Relaxed structures: Fm-3m MgS(100) on P42/mnm SnO2(100)

8 cells of MgS(100) on 7 of SnO2(100), with [03-1] along [012]; the film is strained by +2.6% and −3.2% in the plane and +0.5% along its normal. The learned potential PET-MAD placed the film on the substrate, for up to three pairs of terminations. DFT then relaxed up to 6 Å on each side of the interface, with the rest of the substrate held and the rest of the film rigid, and the same atoms of each slab alone.

The interface (56 Mg, 112 O, 56 S and 56 Sn atoms), relaxed in r2SCAN+rVV10:
280
Lattice="-6.4097 4.7519 0 -9.6145 -9.5039 0 0 0 50.4" pbc="T T F"
O -9.615 -7.779 6.95
O -12.82 -3.027 6.95
O -9.615 -3.027 6.95
O -6.411 -3.027 6.95
O -3.206 -3.027 6.95
O -6.411 1.725 6.95
O -3.206 1.725 6.95
Sn -11.218 -7.183 7.984
Sn -8.013 -7.183 7.984
Sn -11.218 -2.431 7.984
Sn -8.013 -2.431 7.984
Sn -4.808 -2.431 7.984
Sn -8.013 2.321 7.984
Sn -4.808 2.321 7.984
O -12.819 -6.079 8.843
O -9.614 -6.079 8.843
O -6.41 -6.079 8.843
O -9.614 -1.327 8.843
O -6.41 -1.327 8.843
O -3.205 -1.327 8.843
O -6.41 3.425 8.843
O -14.423 -3.779 9.501
O -11.218 -3.779 9.501
O -8.013 -3.779 9.501
O -4.809 -3.779 9.501
O -8.013 0.973 9.501
O -4.809 0.973 9.501
O -1.604 0.973 9.501
Sn -9.616 -9.499 10.386
Sn -12.821 -4.747 10.386
Sn -9.616 -4.747 10.386
Sn -6.411 -4.747 10.386
Sn -9.616 0.005 10.386
Sn -6.411 0.005 10.386
Sn -3.206 0.005 10.386
O -14.423 -5.681 11.293
O -11.218 -5.681 11.293
O -8.013 -5.681 11.293
O -11.218 -0.93 11.293
O -8.013 -0.93 11.293
O -4.809 -0.93 11.293
O -1.604 -0.93 11.293
O -9.614 -8.053 11.845
O -12.819 -3.301 11.845
O -9.614 -3.301 11.845
O -6.41 -3.301 11.845
O -9.614 1.451 11.845
O -6.41 1.451 11.845
O -3.205 1.451 11.845
Sn -11.217 -7.128 12.758
Sn -8.012 -7.128 12.758
Sn -11.217 -2.376 12.758
Sn -8.012 -2.376 12.758
Sn -4.807 -2.376 12.758
Sn -8.012 2.376 12.758
Sn -4.807 2.376 12.758
O -12.819 -6.204 13.681
O -9.614 -6.204 13.681
O -6.41 -6.204 13.681
O -9.614 -1.452 13.681
O -6.41 -1.452 13.681
O -3.205 -1.452 13.681
O -6.41 3.3 13.681
O -14.422 -3.828 14.21
O -11.217 -3.828 14.21
O -8.012 -3.828 14.21
O -4.807 -3.828 14.21
O -8.012 0.923 14.21
O -4.807 0.923 14.21
O -1.602 0.923 14.21
Sn -12.819 -4.752 15.134
Sn -9.614 -4.752 15.134
Sn -6.41 -4.752 15.134
Sn -9.615 0 15.134
Sn -6.41 0 15.134
Sn -3.205 0 15.134
Sn 0 0 15.134
O -14.422 -5.676 16.057
O -11.217 -5.676 16.057
O -8.012 -5.675 16.057
O -11.217 -0.924 16.057
O -8.012 -0.923 16.057
O -4.807 -0.923 16.057
O -1.602 -0.923 16.057
O -9.614 -8.052 16.586
O -12.819 -3.3 16.586
O -9.614 -3.299 16.586
O -6.41 -3.299 16.586
O -9.615 1.452 16.586
O -6.41 1.452 16.586
O -3.205 1.452 16.586
Sn -11.217 -7.128 17.51
Sn -8.012 -7.128 17.51
Sn -11.217 -2.376 17.51
Sn -8.012 -2.376 17.51
Sn -4.807 -2.376 17.51
Sn -8.012 2.376 17.51
Sn -4.807 2.376 17.51
O -12.819 -6.204 18.433
O -9.614 -6.204 18.433
O -6.41 -6.204 18.433
O -9.614 -1.452 18.433
O -6.41 -1.452 18.433
O -3.205 -1.452 18.433
O -6.41 3.3 18.433
O -14.422 -3.828 18.962
O -11.217 -3.828 18.962
O -8.012 -3.828 18.962
O -4.807 -3.828 18.962
O -8.012 0.923 18.962
O -4.807 0.923 18.962
O -1.602 0.923 18.962
Sn -12.819 -4.752 19.886
Sn -9.614 -4.752 19.886
Sn -6.41 -4.752 19.886
Sn -9.615 0 19.886
Sn -6.41 0 19.886
Sn -3.205 0 19.886
Sn 0 0 19.886
O -14.436 -5.652 20.772
O -11.227 -5.662 20.789
O -8.007 -5.692 20.794
O -11.212 -0.966 20.773
O -7.986 -0.968 20.792
O -4.795 -0.945 20.801
O -1.616 -0.898 20.81
O -6.453 1.501 21.342
O -3.209 1.506 21.309
O -9.625 -8.06 21.36
O -12.841 -3.353 21.373
O -9.596 -3.394 21.382
O -6.369 -3.376 21.39
O -9.594 1.428 21.402
Sn -4.828 2.482 22.214
Sn -11.232 -7.062 22.255
Sn -8.019 -7.119 22.293
Sn -11.218 -2.456 22.255
Sn -7.98 -2.494 22.281
Sn -4.784 -2.417 22.272
Sn -8.024 2.473 22.274
O -9.574 -1.416 22.923
O -6.358 -6.17 23.097
O -9.617 -6.131 23.124
O -6.366 -1.464 23.091
O -12.87 -6.137 23.19
O -3.266 -1.396 23.233
O -6.455 3.398 23.222
O -4.861 0.941 23.475
O -1.652 1.047 23.738
O -11.184 -3.796 23.835
O -14.454 -3.744 23.826
O -8.072 1.156 23.826
O -7.929 -3.818 23.905
O -4.779 -3.769 23.936
Sn -6.479 0.04 24.401
Sn -9.566 -0.185 24.463
Sn -3.339 0.156 24.552
Sn -9.711 -9.418 24.737
Sn -6.301 -5.014 24.779
Sn -9.559 -4.879 24.762
Sn -12.84 -4.76 24.769
O -10.953 -1.301 25.331
O -7.937 -0.973 25.259
O -7.927 -6.012 25.407
O -11.239 -5.823 25.494
O -14.579 -5.592 25.628
O -1.894 -0.475 25.736
O -5.046 0.033 25.762
S -9.24 -4.081 27.23
S -12.664 -3.663 27.172
Mg -10.607 -1.993 27.211
S -9.727 -8.03 27.394
Mg -7.785 -6.397 27.367
S -5.811 -4.71 27.415
Mg -11.211 -5.907 27.484
Mg -14.681 -5.408 27.622
Mg -2.188 -0.068 27.703
Mg -5.606 0.625 27.678
S -3.579 2.062 27.764
S -7.167 2.583 27.828
Mg -6.909 -2.625 27.854
S -4.502 -1.567 27.944
S -8.408 -0.755 27.945
Mg -9.313 1.426 28.083
S -7.624 -6.446 30.139
Mg -9.752 -7.956 30.24
S -11.132 -5.836 30.196
S -14.683 -5.238 30.28
S -10.505 -2.322 30.268
S -2.251 0.047 30.348
Mg -3.708 2.11 30.282
Mg -5.438 -4.988 30.356
Mg -9.047 -4.361 30.369
Mg -12.58 -3.765 30.359
S -6.879 -2.953 30.364
Mg -4.522 -1.405 30.398
Mg -8.222 -0.821 30.392
S -5.922 0.629 30.389
Mg -7.233 2.736 30.351
S -9.644 1.222 30.488
S -9.777 -7.954 32.945
Mg -7.574 -6.469 32.945
Mg -11.179 -5.875 32.945
Mg -14.785 -5.281 32.945
S -5.37 -4.984 32.945
S -8.976 -4.39 32.945
S -12.581 -3.796 32.945
Mg -6.773 -2.905 32.945
Mg -10.378 -2.311 32.945
S -4.569 -1.42 32.945
S -8.175 -0.826 32.945
Mg -2.366 0.065 32.945
Mg -5.971 0.659 32.945
Mg -9.577 1.253 32.945
S -3.768 2.144 32.945
S -7.373 2.738 32.945
Mg -9.777 -7.954 35.548
S -7.574 -6.469 35.548
S -11.179 -5.875 35.548
S -14.785 -5.281 35.548
Mg -5.37 -4.984 35.548
Mg -8.976 -4.39 35.548
Mg -12.581 -3.796 35.548
S -6.773 -2.905 35.548
S -10.378 -2.311 35.548
Mg -4.569 -1.42 35.548
Mg -8.175 -0.826 35.548
S -2.366 0.065 35.548
S -5.971 0.659 35.548
S -9.577 1.253 35.548
Mg -3.768 2.144 35.548
Mg -7.373 2.738 35.548
S -9.777 -7.954 38.151
Mg -7.574 -6.469 38.151
Mg -11.179 -5.875 38.151
Mg -14.785 -5.281 38.151
S -5.37 -4.984 38.151
S -8.976 -4.39 38.151
S -12.581 -3.796 38.151
Mg -6.773 -2.905 38.151
Mg -10.378 -2.311 38.151
S -4.569 -1.42 38.151
S -8.175 -0.826 38.151
Mg -2.366 0.065 38.151
Mg -5.971 0.659 38.151
Mg -9.577 1.253 38.151
S -3.768 2.144 38.151
S -7.373 2.738 38.151
S -7.576 -6.472 40.721
S -11.182 -5.878 40.721
S -14.787 -5.284 40.721
S -6.775 -2.908 40.721
S -10.38 -2.314 40.721
S -2.368 0.062 40.721
S -5.974 0.656 40.721
S -9.579 1.25 40.721
Mg -9.775 -7.953 40.803
Mg -5.368 -4.983 40.803
Mg -8.973 -4.389 40.803
Mg -12.579 -3.795 40.803
Mg -4.567 -1.419 40.803
Mg -8.172 -0.825 40.803
Mg -3.766 2.145 40.803
Mg -7.371 2.739 40.803
Mg -7.576 -6.47 43.233
Mg -11.181 -5.876 43.233
Mg -14.787 -5.282 43.233
Mg -6.775 -2.906 43.233
Mg -10.38 -2.312 43.233
Mg -2.368 0.064 43.233
Mg -5.973 0.658 43.233
Mg -9.579 1.252 43.233
S -9.779 -7.957 43.421
S -5.372 -4.987 43.421
S -8.978 -4.393 43.421
S -12.583 -3.799 43.421
S -4.571 -1.423 43.421
S -8.177 -0.829 43.421
S -3.77 2.141 43.421
S -7.375 2.735 43.421

The strained slab of Fm-3m MgS(100) alone (56 Mg and 56 S atoms), relaxed in r2SCAN+rVV10:
112
Lattice="-6.4097 4.7519 0 -9.6145 -9.5039 0 0 0 28.8" pbc="T T F"
S -9.78 -7.914 6.512
S -5.374 -4.944 6.512
S -8.979 -4.35 6.512
S -12.585 -3.756 6.512
S -4.572 -1.38 6.512
S -8.178 -0.786 6.512
S -3.771 2.184 6.512
S -7.377 2.778 6.512
Mg -7.577 -6.429 6.705
Mg -11.183 -5.835 6.705
Mg -14.788 -5.241 6.705
Mg -6.776 -2.865 6.705
Mg -10.381 -2.271 6.705
Mg -2.369 0.105 6.705
Mg -5.975 0.699 6.705
Mg -9.58 1.293 6.705
Mg -9.779 -7.912 9.146
Mg -5.372 -4.942 9.146
Mg -8.977 -4.348 9.146
Mg -12.583 -3.754 9.146
Mg -4.571 -1.379 9.146
Mg -8.176 -0.785 9.146
Mg -3.769 2.186 9.146
Mg -7.375 2.78 9.146
S -7.576 -6.428 9.212
S -11.181 -5.834 9.212
S -14.786 -5.24 9.212
S -6.774 -2.864 9.212
S -10.38 -2.27 9.212
S -2.368 0.106 9.212
S -5.973 0.7 9.212
S -9.579 1.294 9.212
S -9.776 -7.91 11.797
Mg -7.573 -6.425 11.797
Mg -11.178 -5.831 11.797
Mg -14.784 -5.237 11.797
S -5.37 -4.94 11.797
S -8.975 -4.346 11.797
S -12.58 -3.752 11.797
Mg -6.772 -2.861 11.797
Mg -10.377 -2.267 11.797
S -4.568 -1.376 11.797
S -8.174 -0.782 11.797
Mg -2.365 0.109 11.797
Mg -5.97 0.703 11.797
Mg -9.576 1.297 11.797
S -3.767 2.188 11.797
S -7.372 2.782 11.797
Mg -9.776 -7.91 14.4
S -7.573 -6.425 14.4
S -11.178 -5.831 14.4
S -14.784 -5.237 14.4
Mg -5.37 -4.94 14.4
Mg -8.975 -4.346 14.4
Mg -12.58 -3.752 14.4
S -6.772 -2.861 14.4
S -10.377 -2.267 14.4
Mg -4.568 -1.376 14.4
Mg -8.174 -0.782 14.4
S -2.365 0.109 14.4
S -5.97 0.703 14.4
S -9.576 1.297 14.4
Mg -3.767 2.188 14.4
Mg -7.372 2.782 14.4
S -9.776 -7.91 17.003
Mg -7.573 -6.425 17.003
Mg -11.178 -5.831 17.003
Mg -14.784 -5.237 17.003
S -5.37 -4.94 17.003
S -8.975 -4.346 17.003
S -12.58 -3.752 17.003
Mg -6.772 -2.861 17.003
Mg -10.377 -2.267 17.003
S -4.568 -1.376 17.003
S -8.174 -0.782 17.003
Mg -2.365 0.109 17.003
Mg -5.97 0.703 17.003
Mg -9.576 1.297 17.003
S -3.767 2.188 17.003
S -7.372 2.782 17.003
S -7.575 -6.428 19.574
S -11.181 -5.833 19.574
S -14.786 -5.239 19.574
S -6.774 -2.864 19.574
S -10.38 -2.27 19.574
S -2.367 0.106 19.574
S -5.973 0.701 19.574
S -9.578 1.294 19.574
Mg -9.774 -7.908 19.656
Mg -5.367 -4.938 19.656
Mg -8.973 -4.344 19.656
Mg -12.578 -3.75 19.656
Mg -4.566 -1.374 19.656
Mg -8.171 -0.78 19.656
Mg -3.765 2.19 19.656
Mg -7.37 2.784 19.656
Mg -7.575 -6.425 22.085
Mg -11.181 -5.831 22.085
Mg -14.786 -5.237 22.085
Mg -6.774 -2.861 22.085
Mg -10.379 -2.267 22.085
Mg -2.367 0.109 22.085
Mg -5.973 0.703 22.085
Mg -9.578 1.297 22.085
S -9.778 -7.912 22.274
S -5.372 -4.942 22.274
S -8.977 -4.348 22.274
S -12.582 -3.754 22.274
S -4.57 -1.378 22.274
S -8.176 -0.784 22.274
S -3.769 2.186 22.274
S -7.375 2.78 22.274
